Relaxed structures: MgSe/GaAs on MgS0.5Se0.5(110)

Each layer is strained to the substrate's lattice, and an alloy is one quasirandom cell.

Bulk MgSe, strained in its (110) plane (MgSe), relaxed in r2SCAN+rVV10:
{"group": "Imm2", "cell": {"a": 4.094, "b": 4.3, "c": 5.79}, "sites": [["Mg", "2a", 0, 0, 0.0053], ["Se", "2b", 0, 0.5, 0.2447]]}

Bulk GaAs, strained in its (110) plane (GaAs), relaxed in r2SCAN+rVV10:
{"group": "Imm2", "cell": {"a": 3.948, "b": 4.094, "c": 5.79}, "sites": [["As", "2b", 0, 0.5, 0.4979], ["Ga", "2a", 0, 0, 0.2521]]}

A superlattice of the two layers (8 As, 8 Ga, 8 Mg and 8 Se atoms), relaxed in r2SCAN:
32
Lattice="4.0941 0 0 0 5.79 0 0 0 32.9936" pbc="T T T"
Se 2.047 4.204 1.076
Mg 0 5.747 1.087
Mg 2.047 2.786 3.232
Se 0 1.287 3.271
Se 2.047 4.184 5.375
Mg 0 5.687 5.406
Se 0 1.295 7.541
Mg 2.047 2.798 7.522
Se 2.047 4.19 9.663
Mg 0 5.693 9.682
Se 0 1.29 11.829
Mg 2.047 2.792 11.798
Se 2.047 4.183 13.932
Mg 0 5.682 13.972
Se 0 1.311 16.125
Mg 2.047 2.853 16.114
As 2.047 4.445 18.155
Ga 0 0.013 18.28
As 0 1.609 20.144
Ga 2.047 3.032 20.152
Ga 0 0.126 22.121
As 2.047 4.49 22.137
As 0 1.598 24.101
Ga 2.047 3.022 24.115
Ga 0 0.127 26.078
As 2.047 4.493 26.093
As 0 1.594 28.057
Ga 2.047 3.02 28.071
Ga 0 0.135 30.042
As 2.047 4.503 30.049
Ga 2.047 2.906 31.912
As 0 1.549 32.039
